Relaxed surfaces of AlCd (P63/mmc)

Miller indices refer to the conventional cell with roughly a = 2.9 Å, c = 30.8 Å. A slab's termination, or an adsorbate's site, needn't be the most stable one. Unless it was free, the lattice is the bulk crystal's, which may come from another functional.

A (0001) slab (6 Al and 6 Cd atoms), relaxed in r2SCAN+rVV10 with the first 8 atoms held:
12
Lattice="2.9138 0 0 -1.4569 2.5234 0 0 0 42.308" pbc="T T F"
Al 0 0 12.01
Al 0 1.682 14.261
Cd 1.457 0.841 16.829
Cd 0 0 19.712
Cd 1.457 0.841 22.596
Al 0 1.682 25.164
Al 0 0 27.415
Al 1.457 0.841 29.667
Cd 0 1.682 7.181
Al 1.457 0.841 9.767
Cd 0 1.682 32.199
Cd 0 0 35.047

A (10-12) slab (30 Al and 30 Cd atoms), relaxed in r2SCAN+rVV10 with the first 20 atoms held:
60
Lattice="2.9138 0 0 0 31.2219 0 0 0 26.8311" pbc="T T F"
Al 1.457 12.029 11.391
Cd 0 9.359 11.806
Al 0 0.862 12.119
Cd 1.457 6.378 12.17
Cd 0 21.989 12.17
Al 1.457 27.504 12.222
Cd 1.457 19.007 12.534
Al 0 16.337 12.949
Cd 1.457 3.261 13.365
Al 1.457 13.979 13.416
Al 0 29.59 13.416
Cd 1.457 24.698 13.467
Al 0 11.621 13.882
Cd 1.457 8.951 14.297
Al 1.457 0.455 14.61
Cd 0 5.97 14.661
Cd 1.457 21.581 14.661
Al 0 27.096 14.712
Cd 0 18.6 15.025
Al 1.457 15.93 15.44
Cd 0 22.406 7.016
Cd 1.457 19.694 7.21
Al 1.457 28.016 7.543
Cd 1.457 25.13 7.808
Al 0 17.264 8.153
Al 1.457 14.936 8.539
Al 0 30.195 8.516
Al 0 12.664 8.934
Cd 1.457 10.248 8.974
Cd 0 7.755 9.114
Cd 1.457 5.304 9.164
Al 1.457 1.021 9.601
Cd 1.457 22.402 9.659
Al 0 27.765 9.89
Cd 0 19.614 9.989
Cd 0 3.306 10.616
Al 1.457 16.835 10.566
Cd 0 24.995 10.734
Al 0 14.418 10.999
Al 1.457 29.944 10.997
Al 0 13.541 15.832
Al 1.457 29.236 15.834
Cd 0 2.964 16.097
Cd 0 24.653 16.215
Al 1.457 11.124 16.265
Cd 0 8.345 16.842
Al 0 0.194 16.941
Cd 1.457 5.557 17.172
Al 1.457 26.937 17.23
Cd 0 20.204 17.717
Cd 1.457 22.655 17.667
Al 0 15.295 17.897
Cd 1.457 17.71 17.858
Al 1.457 13.022 18.293
Al 0 28.985 18.315
Al 0 10.694 18.678
Cd 1.457 2.828 19.024
Al 1.457 31.165 19.288
Cd 1.457 8.264 19.622
Cd 0 5.553 19.815

A (10-14) slab (30 Al and 30 Cd atoms), relaxed in r2SCAN+rVV10 with the first 16 atoms held:
60
Lattice="2.9138 0 0 0 32.4225 0 0 0 26.9727" pbc="T T F"
Cd 1.457 0.128 11.789
Al 0 25.046 11.986
Al 1.457 29.587 12.589
Cd 0 22.082 12.785
Al 0 13.114 13.388
Cd 1.457 15.816 13.388
Cd 0 2.607 13.486
Al 1.457 10.712 13.486
Cd 0 18.818 13.486
Al 1.457 26.923 13.486
Cd 1.457 5.608 13.585
Al 0 8.311 13.585
Cd 0 31.765 14.187
Al 1.457 24.26 14.384
Al 0 28.801 14.987
Cd 1.457 21.296 15.183
Al 0 26.648 7.489
Cd 0 23.823 7.75
Cd 1.457 16.684 8.122
Cd 0 4.553 8.379
Cd 1.457 7.242 8.466
Cd 0 19.206 8.618
Al 0 14.346 8.75
Al 1.457 12.036 8.819
Al 0 9.721 8.95
Al 1.457 28.533 8.886
Cd 0 1.364 9.36
Al 1.457 25.799 9.737
Cd 1.457 22.827 10.198
Al 0 30.39 10.278
Cd 0 16.727 10.919
Cd 1.457 3.606 11
Cd 0 6.41 11.116
Al 1.457 13.863 11.087
Cd 1.457 19.87 11.089
Al 0 11.425 11.178
Al 0 27.707 11.172
Al 1.457 9.011 11.266
Al 1.457 12.413 15.706
Al 0 9.999 15.794
Al 0 26.139 15.801
Cd 1.457 1.554 15.883
Al 1.457 7.561 15.885
Cd 0 15.014 15.857
Cd 1.457 17.819 15.972
Cd 0 4.697 16.054
Al 0 23.457 16.695
Cd 1.457 31.02 16.775
Al 1.457 28.048 17.236
Cd 0 20.06 17.613
Al 0 11.703 18.023
Al 1.457 25.313 18.086
Al 0 7.078 18.223
Al 1.457 9.389 18.154
Cd 0 2.219 18.355
Cd 1.457 14.182 18.507
Cd 0 16.872 18.593
Cd 1.457 4.74 18.851
Cd 0 30.024 19.222
Al 0 27.199 19.484

A (10-16) slab (30 Al and 30 Cd atoms), relaxed in r2SCAN+rVV10 with the first 22 atoms held:
60
Lattice="2.9138 0 0 0 34.3303 0 0 0 25.7038" pbc="T T F"
Al 0 12.88 10.825
Al 0 24.89 11.104
Cd 1.457 15.555 11.203
Cd 0 21.844 11.481
Cd 1.457 1.349 11.72
Cd 0 18.514 11.72
Cd 1.457 32.35 11.958
Cd 0 4.308 12.236
Al 1.457 29.303 12.335
Al 1.457 6.983 12.614
Al 0 9.375 12.852
Al 1.457 26.54 12.852
Al 1.457 11.767 13.09
Al 1.457 23.777 13.369
Cd 0 14.442 13.468
Cd 1.457 20.731 13.746
Cd 0 0.236 13.984
Cd 1.457 17.401 13.984
Cd 0 31.237 14.222
Cd 1.457 3.195 14.501
Al 0 28.19 14.6
Al 0 5.87 14.879
Cd 0 6.829 7.449
Al 1.457 31.031 7.77
Cd 1.457 0.869 8.214
Al 1.457 9.191 8.236
Cd 0 16.066 8.334
Cd 0 20.825 8.332
Al 0 11.456 8.389
Al 1.457 28.491 8.42
Al 1.457 13.712 8.603
Al 1.457 25.917 8.881
Cd 1.457 23.196 9.047
Cd 1.457 18.455 9.08
Cd 0 3.015 9.447
Cd 0 32.984 9.361
Cd 1.457 5.558 9.835
Al 0 30.211 10.129
Al 0 8.081 10.412
Al 0 27.545 10.634
Al 1.457 10.468 10.671
Al 1.457 8.282 15.033
Al 0 25.535 15.07
Al 0 10.669 15.292
Al 0 22.87 15.575
Cd 1.457 13.192 15.869
Cd 0 15.735 16.257
Cd 0 20.096 16.342
Cd 1.457 0.295 16.623
Cd 1.457 29.884 16.656
Al 1.457 27.163 16.822
Al 1.457 5.037 17.101
Al 0 7.294 17.315
Al 1.457 24.589 17.283
Cd 0 2.684 17.37
Cd 0 32.255 17.372
Al 1.457 9.559 17.467
Cd 1.457 17.881 17.49
Al 1.457 22.049 17.934
Cd 0 11.921 18.255

A (10-13) slab (30 Al and 30 Cd atoms), relaxed in r2SCAN+rVV10 with the first 27 atoms held:
60
Lattice="2.9138 0 0 1.4569 31.7277 0 0 0 28.3198" pbc="T T F"
Al 2.914 10.767 11.478
Cd 1.457 8.073 11.683
Cd 2.914 5.072 11.812
Cd 1.457 23.836 12.091
Al 2.914 28.717 12.424
Cd 2.914 1.871 12.757
Cd 1.457 20.635 13.037
Cd 2.914 17.634 13.166
Al 1.457 14.94 13.37
Al 2.914 26.129 13.521
Al 2.914 12.552 13.649
Al 1.457 30.703 13.778
Al 1.457 10.165 13.929
Cd 2.914 7.471 14.133
Cd 1.457 4.47 14.262
Cd 2.914 23.234 14.542
Al 1.457 28.115 14.875
Cd 1.457 1.269 15.208
Cd 2.914 20.033 15.487
Cd 1.457 17.032 15.616
Al 2.914 14.338 15.82
Al 1.457 25.527 15.971
Al 1.457 11.95 16.1
Al 2.914 30.101 16.229
Al 2.914 9.563 16.38
Cd 1.457 6.869 16.584
Cd 2.914 3.868 16.713
Cd 2.914 22.941 7.689
Cd 2.914 18 7.811
Cd 1.457 20.482 7.963
Al 1.457 15.786 8.687
Cd 1.457 25.154 8.783
Al 2.914 13.496 8.896
Al 2.914 27.566 8.939
Cd 2.914 8.674 8.968
Al 1.457 11.203 9.121
Cd 1.457 5.994 9.224
Cd 1.456 2.785 10.129
Al 1.457 29.495 10.151
Cd 1.457 18.429 10.64
Cd 2.914 21.497 10.564
Al 2.915 15.555 11.037
Al 1.457 26.706 11.221
Al 1.457 13.123 11.285
Al 2.914 31.397 11.418
Al 2.913 27.508 17.227
Cd 1.457 22.5 17.26
Cd 2.913 0.859 17.831
Cd 1.457 19.173 18.079
Al 1.457 13.891 18.181
Cd 2.914 16.451 18.314
Al 2.914 24.894 18.298
Al 2.914 11.576 18.5
Al 1.457 29.536 18.507
Al 1.457 9.269 18.749
Cd 1.457 4.361 19.227
Cd 2.914 6.931 19.412
Al 1.457 26.874 19.559
Cd 2.912 31.652 20.302
Al 2.915 28.862 20.825

A (10-14) slab (30 Al and 30 Cd atoms), relaxed in r2SCAN+rVV10 with the first 16 atoms held:
60
Lattice="2.9138 0 0 0 32.4225 0 0 0 25.7674" pbc="T T F"
Cd 1.457 3.271 11.187
Al 0 28.188 11.383
Al 1.457 0.307 11.986
Cd 0 25.224 12.183
Al 0 16.256 12.785
Cd 1.457 18.958 12.785
Cd 0 5.749 12.884
Al 1.457 13.855 12.884
Cd 0 21.96 12.884
Al 1.457 30.066 12.884
Cd 1.457 8.751 12.982
Al 0 11.453 12.982
Cd 0 2.485 13.585
Al 1.457 27.402 13.781
Al 0 31.944 14.384
Cd 1.457 24.438 14.581
Cd 1.457 19.799 7.313
Al 1.457 1.934 7.539
Cd 0 22.379 7.699
Cd 0 7.634 7.78
Cd 1.457 10.317 7.806
Al 0 17.398 7.982
Al 1.457 15.1 8.217
Al 1.457 31.689 8.205
Al 0 12.777 8.331
Cd 0 4.295 8.59
Cd 0 26.823 8.58
Al 1.457 29.121 9.064
Cd 1.457 24.509 9.386
Al 0 1.107 9.768
Cd 0 19.326 10.153
Cd 1.457 6.567 10.303
Al 1.457 16.836 10.44
Cd 1.457 21.835 10.401
Cd 0 9.45 10.483
Al 0 14.472 10.576
Al 0 30.889 10.567
Al 1.457 12.076 10.654
Al 1.457 15.633 15.114
Al 0 13.237 15.191
Al 0 29.243 15.201
Al 1.457 10.873 15.327
Cd 0 18.259 15.285
Cd 1.457 5.874 15.366
Cd 1.457 21.142 15.464
Cd 0 8.383 15.614
Al 0 26.602 15.999
Cd 1.457 3.2 16.381
Al 1.457 31.01 16.703
Cd 0 0.886 17.187
Cd 0 23.414 17.178
Al 0 14.932 17.437
Al 1.457 12.609 17.551
Al 1.457 28.443 17.563
Al 0 10.311 17.786
Cd 1.457 17.392 17.961
Cd 0 20.075 17.988
Cd 0 5.33 18.069
Al 1.457 25.775 18.229
Cd 1.457 7.91 18.454

A (10-15) slab (30 Al and 30 Cd atoms), relaxed in r2SCAN+rVV10 with the first 23 atoms held:
60
Lattice="2.9138 0 0 1.4569 33.2945 0 0 0 25.9363" pbc="T T F"
Al 2.914 26.601 11.157
Cd 2.914 1.391 11.741
Al 2.914 23.88 11.86
Cd 1.457 4.378 12.055
Al 2.914 7.073 12.25
Cd 1.457 31.38 12.205
Al 1.457 9.475 12.324
Al 2.914 11.878 12.399
Cd 2.914 20.866 12.444
Cd 1.457 14.573 12.594
Al 1.457 28.366 12.789
Cd 2.914 17.56 12.908
Al 1.457 25.645 13.492
Cd 1.457 0.435 14.076
Al 1.457 22.923 14.196
Cd 2.914 3.422 14.39
Cd 2.914 30.423 14.54
Al 1.457 6.117 14.585
Al 2.914 8.519 14.66
Al 1.457 10.922 14.735
Cd 1.457 19.909 14.779
Cd 2.914 13.617 14.929
Al 2.914 27.41 15.124
Cd 1.457 6.835 7.089
Al 2.914 25.35 7.414
Cd 1.457 16.528 7.546
Cd 2.914 22.522 7.465
Al 2.914 9.252 7.702
Al 1.457 11.568 7.822
Cd 2.914 19.311 7.849
Al 2.914 13.935 7.938
Al 1.457 29.816 8.1
Cd 2.914 0.748 8.3
Al 1.457 27.259 8.809
Cd 1.457 2.99 9.365
Cd 2.914 5.572 9.512
Al 1.457 24.578 9.647
Cd 2.914 31.888 9.566
Al 1.457 8.12 9.933
Cd 1.457 21.626 9.959
Al 2.914 10.519 10.086
Al 1.457 12.964 10.2
Cd 2.914 15.774 10.245
Cd 1.457 18.564 10.478
Al 2.914 29.175 10.489
Cd 1.457 16.419 15.324
Al 2.914 24.719 15.745
Al 2.914 21.983 16.443
Cd 2.914 0.641 16.73
Al 2.914 5.498 16.877
Al 1.457 7.793 16.985
Al 2.914 10.104 17.005
Cd 2.914 18.544 17.142
Cd 1.457 29.135 17.074
Cd 1.457 3.122 17.233
Al 1.457 26.379 17.429
Cd 1.457 12.581 17.494
Cd 2.914 31.581 17.592
Cd 2.914 15.254 17.811
Al 1.457 23.747 18.006

A (10-15) slab (30 Al and 30 Cd atoms), relaxed in r2SCAN+rVV10 with the first 24 atoms held:
60
Lattice="2.9138 0 0 1.4569 33.2945 0 0 0 27.1039" pbc="T T F"
Cd 2.914 1.391 11.741
Al 2.914 23.88 11.86
Cd 1.457 4.378 12.055
Al 2.914 7.073 12.25
Cd 1.457 31.38 12.205
Al 1.457 9.475 12.324
Al 2.914 11.878 12.399
Cd 2.914 20.866 12.444
Cd 1.457 14.573 12.594
Al 1.457 28.366 12.789
Cd 2.914 17.56 12.908
Al 1.457 25.645 13.492
Cd 1.457 0.435 14.076
Al 1.457 22.923 14.196
Cd 2.914 3.422 14.39
Cd 2.914 30.423 14.54
Al 1.457 6.117 14.585
Al 2.914 8.519 14.66
Al 1.457 10.922 14.735
Cd 1.457 19.909 14.779
Cd 2.914 13.617 14.929
Al 2.914 27.41 15.124
Cd 1.457 16.604 15.243
Al 2.914 24.688 15.827
Al 2.913 25.556 7.498
Cd 2.914 22.646 8.433
Al 1.456 27.462 8.992
Cd 1.457 2.668 9.303
Cd 2.914 5.388 9.477
Cd 2.914 15.005 9.817
Cd 1.457 20.448 9.825
Al 1.457 24.771 9.754
Cd 2.914 32.635 9.775
Al 1.457 7.892 9.975
Al 2.914 10.229 10.002
Al 1.457 12.563 10.118
Cd 1.457 17.555 10.214
Al 2.914 29.309 10.478
Al 2.913 26.614 11.267
Al 2.914 21.969 16.525
Cd 1.457 32.724 16.471
Cd 1.457 2.258 16.757
Al 2.914 5.103 16.805
Al 1.456 7.552 16.91
Al 2.914 9.956 17.019
Cd 1.456 29.654 17.078
Cd 2.913 18.771 17.226
Cd 1.457 12.526 17.269
Al 1.456 26.63 17.335
Cd 2.913 15.515 17.724
Al 1.456 23.805 18.048
Al 1.456 4.199 19.069
Cd 2.914 32.074 19.089
Al 2.913 6.602 19.19
Al 1.457 8.957 19.282
Cd 2.913 1.592 19.433
Al 2.913 25.701 19.516
Cd 2.914 28.6 19.521
Cd 2.914 11.42 19.868
Cd 1.457 14.101 19.987

A (10-16) slab (30 Al and 30 Cd atoms), relaxed in r2SCAN+rVV10 with the first 21 atoms held:
60
Lattice="2.9138 0 0 0 34.3303 0 0 0 25.4655" pbc="T T F"
Al 0 12.88 10.825
Al 0 24.89 11.104
Cd 1.457 15.555 11.203
Cd 0 21.844 11.481
Cd 1.457 1.349 11.72
Cd 0 18.514 11.72
Cd 1.457 32.35 11.958
Cd 0 4.308 12.236
Al 1.457 29.303 12.335
Al 1.457 6.983 12.614
Al 0 9.375 12.852
Al 1.457 26.54 12.852
Al 1.457 11.767 13.09
Al 1.457 23.777 13.369
Cd 0 14.442 13.468
Cd 1.457 20.731 13.746
Cd 0 0.236 13.984
Cd 1.457 17.401 13.984
Cd 0 31.237 14.222
Cd 1.457 3.195 14.501
Al 0 28.19 14.6
Cd 1.457 4.026 6.966
Cd 0 6.665 7.387
Cd 1.457 0.935 7.549
Al 1.457 31.252 7.905
Al 1.457 9.039 8.213
Cd 0 15.998 8.345
Al 0 11.338 8.377
Cd 0 20.821 8.403
Al 1.457 28.625 8.407
Al 1.457 13.618 8.572
Al 1.457 25.991 8.861
Cd 1.457 23.242 9.027
Cd 1.457 18.407 9.075
Cd 0 33.358 9.413
Cd 0 2.805 9.507
Cd 1.457 5.514 9.915
Al 0 30.328 10.17
Al 0 8.048 10.418
Al 0 27.597 10.624
Al 1.457 10.444 10.661
Al 0 5.826 14.765
Al 1.457 8.218 15.02
Al 0 25.577 15.068
Al 0 10.599 15.324
Al 0 22.927 15.587
Cd 1.457 13.118 15.927
Cd 0 15.669 16.263
Cd 0 20.182 16.396
Cd 1.457 33.553 16.457
Cd 1.457 30.265 16.711
Al 1.457 27.38 16.83
Cd 0 2.012 17.025
Al 1.457 4.673 16.99
Al 0 7.025 17.234
Al 1.457 24.739 17.283
Cd 1.457 17.891 17.353
Al 1.457 9.32 17.487
Al 1.457 22.183 17.938
Cd 0 11.688 18.251

A (10-12) slab (30 Al and 30 Cd atoms), relaxed in r2SCAN+rVV10 with the first 20 atoms held:
60
Lattice="2.9138 0 0 0 31.2219 0 0 0 26.9333" pbc="T T F"
Al 0 12.437 11.443
Cd 1.457 9.767 11.858
Al 1.457 1.27 12.17
Cd 0 6.786 12.222
Cd 1.457 22.397 12.222
Al 0 27.912 12.273
Cd 0 19.415 12.586
Al 1.457 16.745 13.001
Cd 0 3.668 13.416
Al 0 14.387 13.467
Cd 0 25.106 13.518
Al 1.457 29.998 13.467
Al 1.457 12.029 13.933
Cd 0 9.359 14.348
Al 0 0.862 14.661
Cd 1.457 6.378 14.712
Cd 0 21.989 14.712
Al 1.457 27.504 14.763
Cd 1.457 19.007 15.076
Al 0 16.337 15.491
Cd 0 19.447 7.224
Al 1.457 2.302 7.58
Cd 1.457 21.954 7.609
Cd 0 26.34 8.133
Cd 0 4.818 8.247
Al 1.457 17.239 8.224
Al 0 14.964 8.629
Al 1.457 30.954 8.593
Cd 0 10.106 9.136
Al 1.457 12.679 9.06
Cd 1.457 7.367 9.355
Cd 0 23.385 9.7
Al 1.457 28.419 9.749
Al 0 1.792 9.906
Cd 1.457 19.869 10.028
Al 0 17.127 10.609
Cd 1.457 4.279 10.901
Cd 1.457 25.681 10.928
Al 1.457 14.756 11.049
Al 0 30.422 11
Al 1.457 14.018 15.884
Al 0 29.574 15.934
Cd 1.457 3.094 16.005
Cd 1.457 24.495 16.032
Al 0 11.648 16.325
Cd 1.457 8.905 16.905
Al 0 26.983 17.027
Al 1.457 0.356 17.185
Cd 0 5.39 17.234
Cd 1.457 21.407 17.578
Cd 0 18.669 17.797
Al 1.457 16.095 17.874
Al 0 13.81 18.305
Al 1.457 29.043 18.34
Al 1.457 11.536 18.71
Cd 0 23.957 18.687
Cd 0 2.435 18.8
Cd 1.457 6.821 19.325
Al 1.457 26.473 19.354
Cd 0 9.327 19.709

A (10-17) slab (30 Al and 30 Cd atoms), relaxed in r2SCAN+rVV10 with the first 23 atoms held:
60
Lattice="2.9138 0 0 1.4569 35.5155 0 0 0 25.1689" pbc="T T F"
Al 1.457 18.247 10.864
Cd 2.914 3.344 11.046
Cd 2.914 6.683 11.021
Al 2.914 0.28 11.229
Cd 2.914 20.893 11.411
Al 1.457 33.005 11.568
Cd 1.457 9.602 11.725
Al 1.457 30.215 11.908
Cd 1.457 23.813 12.116
Cd 1.457 27.151 12.09
Al 2.914 12.248 12.273
Al 1.457 14.62 12.663
Al 2.914 16.992 13.053
Cd 1.457 2.089 13.236
Cd 1.457 5.428 13.21
Al 2.914 34.54 13.418
Cd 1.457 19.638 13.601
Al 2.914 31.75 13.758
Cd 2.914 8.347 13.915
Al 2.914 28.96 14.097
Cd 2.914 22.558 14.305
Cd 2.914 25.896 14.279
Al 1.457 10.993 14.462
Cd 1.457 12.38 7.298
Cd 1.457 29.945 7.422
Al 1.457 35.451 7.353
Al 1.457 32.764 7.587
Al 2.914 14.697 8.071
Al 1.457 16.957 8.355
Cd 1.457 21.595 8.625
Cd 1.457 8.019 8.712
Al 2.914 19.211 8.695
Cd 1.457 26.35 8.712
Cd 1.457 4.834 8.754
Al 1.457 1.528 9.105
Cd 2.914 10.648 9.274
Cd 2.914 23.966 9.478
Al 2.914 34.249 9.47
Al 2.914 31.496 9.712
Cd 2.914 28.623 9.824
Al 1.457 13.404 10.168
Al 2.914 15.822 10.571
Al 2.914 13.42 14.756
Al 1.457 15.839 15.16
Cd 2.914 0.655 15.501
Al 1.457 33.299 15.55
Cd 2.914 5.322 15.843
Al 1.457 30.464 15.942
Cd 2.914 18.572 16.038
Al 1.457 27.704 16.211
Cd 1.457 2.935 16.585
Al 2.914 10.049 16.634
Cd 1.457 21.209 16.605
Cd 1.457 24.399 16.564
Cd 1.457 7.672 16.725
Al 1.457 12.298 16.971
Al 2.914 14.555 17.256
Al 2.914 32.053 17.632
Cd 2.914 34.844 17.886
Cd 1.457 16.869 18.041

A (10-19) slab (36 Al and 36 Cd atoms), relaxed in r2SCAN+rVV10 with the first 29 atoms held:
72
Lattice="2.9138 0 0 1.4569 38.2768 0 0 0 27.5651" pbc="T T F"
Cd 1.457 23.418 11.591
Al 1.457 29.294 11.742
Al 1.457 32.104 11.724
Al 1.457 26.483 11.76
Cd 1.457 35.169 11.894
Al 1.457 7.095 12.099
Cd 1.457 15.781 12.232
Cd 2.914 0.212 12.25
Al 2.914 9.407 12.758
Cd 1.457 3.032 13.284
Cd 2.914 18.601 13.266
Al 1.457 11.718 13.417
Cd 2.914 21.92 13.622
Al 2.914 24.986 13.792
Al 2.914 27.796 13.774
Al 2.914 30.607 13.755
Cd 2.914 33.672 13.925
Al 2.914 5.598 14.13
Cd 2.914 14.284 14.263
Cd 2.914 36.991 14.281
Al 1.457 7.909 14.789
Cd 2.914 1.534 15.315
Cd 1.457 17.104 15.297
Al 2.914 10.221 15.448
Cd 1.457 20.423 15.654
Al 1.457 23.488 15.823
Al 1.457 26.299 15.805
Al 1.457 29.11 15.787
Cd 1.457 32.175 15.956
Cd 2.917 7.527 7.255
Al 1.46 9.855 8.163
Al 2.916 12.087 8.75
Cd 1.459 5.927 9.412
Al 1.458 14.282 9.381
Cd 2.914 25.1 9.444
Cd 2.914 16.67 9.47
Cd 2.913 36.503 9.527
Al 2.912 30.697 9.729
Al 2.918 33.501 9.729
Cd 1.457 1.191 9.79
Al 2.913 27.938 9.795
Al 2.914 8.468 10.139
Cd 2.914 21.35 10.113
Cd 2.915 3.685 10.676
Cd 1.457 18.892 10.651
Al 1.458 10.771 10.793
Al 2.914 13.095 11.449
Al 1.454 4.165 16.054
Cd 1.459 12.667 16.341
Al 2.913 6.519 16.711
Cd 1.455 36.358 16.828
Cd 2.915 15.327 17.198
Al 1.457 8.838 17.441
Al 2.912 22.113 17.773
Al 2.912 24.879 17.776
Al 2.915 27.622 17.824
Cd 1.455 0.422 17.906
Cd 2.912 34.055 17.941
Cd 2.912 19.015 17.962
Cd 2.912 30.476 18.002
Al 2.912 2.848 18.089
Al 1.457 5.055 18.698
Cd 2.916 11.305 18.706
Al 2.915 7.268 19.333
Cd 1.461 13.831 19.518
Cd 1.455 16.862 19.506
Al 1.456 20.848 19.827
Al 1.458 23.536 19.785
Al 1.458 26.233 19.781
Cd 1.455 32.331 19.953
Cd 1.452 29.032 20.318
Cd 1.458 9.392 20.544

A (10-19) slab (54 Al and 54 Cd atoms), relaxed in r2SCAN+rVV10 with the first 25 atoms held:
108
Lattice="2.9138 0 0 1.4569 38.2768 0 0 0 33.6588" pbc="T T F"
Al 1.457 7.909 14.789
Cd 2.914 1.534 15.315
Cd 1.457 17.104 15.297
Al 2.914 10.221 15.448
Cd 1.457 20.423 15.654
Al 1.457 23.488 15.823
Al 1.457 26.299 15.805
Al 1.457 29.11 15.787
Cd 1.457 32.175 15.956
Al 1.457 4.101 16.162
Cd 1.457 12.787 16.295
Cd 1.457 35.494 16.313
Al 2.914 6.412 16.82
Cd 1.457 0.037 17.346
Cd 2.914 15.607 17.328
Al 1.457 8.724 17.479
Cd 2.914 18.926 17.685
Al 2.914 24.802 17.836
Al 2.914 27.613 17.818
Al 2.914 21.991 17.854
Cd 2.914 30.678 17.987
Al 2.914 2.603 18.193
Cd 2.914 11.29 18.326
Cd 2.914 33.997 18.344
Al 1.457 4.915 18.852
Cd 2.914 7.174 7.519
Al 1.457 9.565 8.353
Al 2.914 11.844 8.835
Cd 1.458 36.011 9.004
Cd 2.905 25.389 9.279
Al 1.458 14.068 9.477
Cd 2.915 16.493 9.519
Cd 1.455 0.281 9.591
Cd 1.458 5.492 9.669
Al 2.918 28.164 9.842
Al 2.913 30.913 9.851
Cd 2.913 2.909 10.048
Al 2.916 33.703 10
Al 2.913 8.171 10.337
Cd 1.456 18.834 10.506
Cd 2.912 21.343 10.488
Al 1.456 10.58 10.908
Cd 1.453 23.72 11.412
Al 2.913 12.945 11.525
Al 1.456 26.608 11.768
Al 1.459 29.414 11.853
Al 1.457 32.182 11.936
Cd 1.459 35.54 12.008
Cd 2.913 0.491 12.277
Al 1.455 6.799 12.288
Cd 1.462 16.04 12.26
Al 2.914 9.235 12.842
Cd 1.454 3.174 12.941
Cd 2.913 18.887 13.244
Al 1.458 11.611 13.494
Cd 2.915 22.056 13.602
Al 2.914 25.021 13.775
Al 2.913 27.825 13.793
Al 2.914 30.635 13.872
Cd 2.914 33.805 13.978
Al 2.913 5.45 14.18
Cd 2.915 14.33 14.208
Cd 2.913 37.111 14.297
Cd 1.458 36.712 19.336
Al 2.914 7.242 19.5
Cd 1.458 14.244 19.539
Cd 1.459 17.393 19.83
Al 1.461 20.551 19.816
Al 1.459 23.401 19.793
Al 1.461 26.249 19.782
Al 1.458 1.126 20.114
Cd 1.458 29.391 20.152
Cd 1.458 9.717 20.322
Cd 1.455 32.448 20.581
Al 2.915 3.46 20.825
Cd 2.914 12.506 21.408
Cd 2.91 35.112 21.382
Al 1.457 5.778 21.526
Al 2.917 24.811 21.714
Al 2.919 19.168 21.833
Al 2.92 21.973 21.751
Al 1.46 37.916 22.018
Cd 2.92 15.849 22.073
Cd 2.916 27.849 22.089
Cd 2.913 8.122 22.495
Al 1.461 1.991 22.717
Cd 2.912 31.47 23.128
Cd 1.458 10.681 23.237
Al 2.917 4.331 23.488
Al 1.464 23.366 23.693
Al 1.466 20.674 23.769
Al 1.468 17.952 23.899
Cd 1.454 34.014 23.928
Cd 1.461 26.124 23.969
Al 2.914 36.528 24.013
Cd 1.466 14.949 24.643
Cd 1.457 29.294 24.605
Al 2.916 0.472 24.671
Cd 1.459 6.738 24.867
Cd 2.919 12.45 25.127
Al 1.461 2.692 25.333
Cd 2.915 9.3 25.665
Al 2.921 22.246 25.783
Al 2.929 19.573 25.852
Al 2.925 16.959 26.122
Cd 2.916 27.305 26.42
Cd 1.46 24.633 26.64
Cd 2.917 4.777 26.652
